Relaxed surfaces of ThAl4C4 (I4/m)

Miller indices refer to the conventional cell with roughly a = 8.2 Å, c = 3.3 Å. A slab's termination, or an adsorbate's site, needn't be the most stable one. Unless it was free, the lattice is the bulk crystal's, which may come from another functional.

A (130) slab (16 Al, 16 C and 4 Th atoms), relaxed in r2SCAN:
36
Lattice="3.3326 0 0 1.6663 13.0011 0 0 0 24.7464" pbc="T T F"
Al 3.333 0.801 7.879
Al 3.333 4.675 8.139
C 3.333 2.734 8.248
C 1.666 5.787 8.382
C 1.666 9.818 8.476
C 1.666 0.046 8.591
Th 3.333 7.915 8.672
Al 3.333 11.028 8.702
Al 1.666 2.339 9.151
Al 1.666 5.721 10.416
Al 1.666 9.818 10.582
C 1.666 7.821 10.823
C 3.333 10.926 10.928
Th 3.333 0.023 11.019
C 1.666 2.149 11.132
C 3.333 5.242 11.443
Al 3.333 3.258 11.535
Al 3.333 7.308 11.836
Al 3.333 10.894 12.91
Al 1.666 1.942 13.211
C 3.333 12.959 13.303
C 3.333 3.052 13.614
Th 1.666 5.177 13.728
C 3.333 7.275 13.819
C 1.666 10.381 13.923
Al 1.666 8.384 14.165
Al 1.666 12.481 14.33
Al 3.333 2.861 15.595
Al 3.333 7.174 16.044
Th 3.333 10.286 16.075
C 3.333 5.154 16.155
C 1.666 8.384 16.27
C 1.666 12.415 16.365
C 1.666 2.467 16.498
Al 1.666 0.525 16.607
Al 1.666 4.4 16.867

A (120) slab (48 Al, 48 C and 12 Th atoms), relaxed in r2SCAN:
108
Lattice="6.6652 0 0 0 18.3863 0 0 0 26.6601" pbc="T T F"
Al 3.333 3.961 7.948
Al 0 4.21 7.986
C 1.765 5.139 8.103
C 4.9 5.139 8.103
Th 3.333 6.968 8.081
Al 0 0.283 8.155
Al 3.333 0.18 8.251
C 3.333 2.1 8.264
C 0 2.24 8.26
C 1.632 17.991 9.03
C 5.033 17.991 9.03
Al 1.663 1.987 9.215
Al 5.002 1.987 9.215
C 0 14.795 9.381
C 3.333 14.808 9.372
Al 1.662 16.032 9.436
Al 5.003 16.032 9.436
Al 1.662 9.679 9.851
Al 5.003 9.679 9.851
C 0 10.779 9.929
C 3.333 10.802 9.868
Th 1.663 12.977 9.863
Th 5.002 12.977 9.863
Al 1.615 5.568 10.033
Al 5.05 5.568 10.033
C 1.733 7.723 10.024
C 4.932 7.723 10.024
Al 0 7.427 11.033
C 0 5.254 11.149
C 3.333 5.284 11.131
C 1.666 2.135 11.205
C 4.999 2.135 11.205
Al 3.333 7.406 11.184
Th 0 18.35 11.294
Th 3.333 0.053 11.489
Al 0 3.277 11.486
Al 3.333 3.303 11.466
Al 0 15.132 11.474
Al 3.333 15.146 11.458
C 1.664 16.275 11.635
C 5.001 16.275 11.635
Al 0 11.059 11.936
Al 3.333 11.073 11.895
C 0 13.196 11.989
C 3.333 13.203 11.981
C 0 7.705 13.046
C 1.682 10.767 12.993
C 4.983 10.767 12.993
C 3.333 7.698 13.126
Al 1.664 12.855 13.07
Al 5.001 12.855 13.07
Al 1.656 2.213 13.304
Al 5.009 2.213 13.304
Th 1.659 5.516 13.33
Th 5.006 5.516 13.33
Al 1.656 8.818 13.356
Al 5.009 8.818 13.356
C 3.333 3.333 13.535
C 0 3.327 13.614
Al 1.664 16.563 13.59
Al 5.001 16.563 13.59
C 1.682 0.265 13.667
C 4.983 0.265 13.667
C 0 16.222 14.671
C 3.333 16.215 14.679
Al 0 18.36 14.724
Al 3.333 18.345 14.766
C 1.664 13.143 15.025
C 5.001 13.143 15.025
Al 3.333 7.729 15.194
Al 0 7.755 15.174
Th 3.333 10.979 15.172
Al 0 14.286 15.186
Al 3.333 14.272 15.203
Th 0 11.069 15.366
Al 3.333 3.626 15.476
C 3.333 5.748 15.529
C 0 5.777 15.511
C 1.666 8.897 15.455
C 4.999 8.897 15.455
Al 0 3.605 15.627
C 1.733 3.309 16.636
C 4.932 3.309 16.636
Al 1.615 5.464 16.627
Al 5.05 5.464 16.627
C 0 0.253 16.731
C 3.333 0.23 16.792
Al 1.662 1.353 16.809
Al 5.003 1.353 16.809
Th 1.663 16.441 16.797
Th 5.002 16.441 16.797
Al 1.662 13.386 17.224
Al 5.003 13.386 17.224
C 0 14.623 17.279
C 3.333 14.61 17.288
Al 1.663 9.045 17.445
Al 5.002 9.045 17.445
C 1.632 11.427 17.63
C 5.033 11.427 17.63
C 0 8.792 18.4
C 3.333 8.932 18.396
Al 3.333 10.852 18.409
Al 0 10.749 18.505
Th 3.333 4.064 18.579
C 1.765 5.893 18.557
C 4.9 5.893 18.557
Al 0 6.821 18.674
Al 3.333 7.07 18.712

A (110) slab (24 Al, 24 C and 6 Th atoms), relaxed in r2SCAN:
54
Lattice="6.0483 0 0 -1.8362 6.4072 0 0 0 33.0628" pbc="T T F"
Th 3.918 6.304 8.22
C 3.619 0.935 8.774
C 2.623 4.31 8.85
Al 2.271 2.378 9.009
Al 1.142 5.524 9.098
C 0.498 1.799 9.749
C -0.567 5.114 9.812
Al 4.574 1.367 10.48
Al 3.66 4.46 10.53
Al 0.079 3.477 10.824
Al 1.012 0.309 10.986
C 4.223 2.926 11.646
C 3.3 6.165 11.627
Al 2.542 2.462 12.594
C 0.985 3.749 12.63
Al 1.633 5.669 12.586
C 1.913 0.546 12.708
Th 5.555 1.717 13.602
Th -1.388 4.919 13.639
C 3.219 2.658 14.574
C 2.304 5.857 14.568
Al 2.585 0.742 14.673
Al 1.663 3.944 14.654
C 0.917 0.256 15.619
C -0.003 3.464 15.608
Al 4.129 2.924 16.31
Al 3.214 6.129 16.302
Al 0.542 1.881 16.753
Al -0.379 5.084 16.761
C 3.754 4.549 17.443
C 4.674 1.342 17.454
Al 3.008 0.861 18.409
Al 2.086 4.063 18.39
C 1.452 2.147 18.489
C 0.53 5.356 18.495
Th 4.223 6.294 19.424
Th -0.884 3.088 19.461
C 3.687 1.056 20.433
C 2.758 4.259 20.354
Al 2.129 2.343 20.469
Al 1.202 5.544 20.477
C 0.449 1.88 21.416
C -0.465 5.048 21.436
Al 3.66 4.496 22.077
Al 4.592 1.328 22.239
Al 1.011 0.345 22.533
Al 0.097 3.439 22.583
C 4.174 3.007 23.314
C 3.402 6.099 23.251
Al 1.693 5.689 23.964
Al 2.4 2.428 24.054
C 2.049 0.495 24.213
C 1.052 3.87 24.289
Th -1.083 4.908 24.842
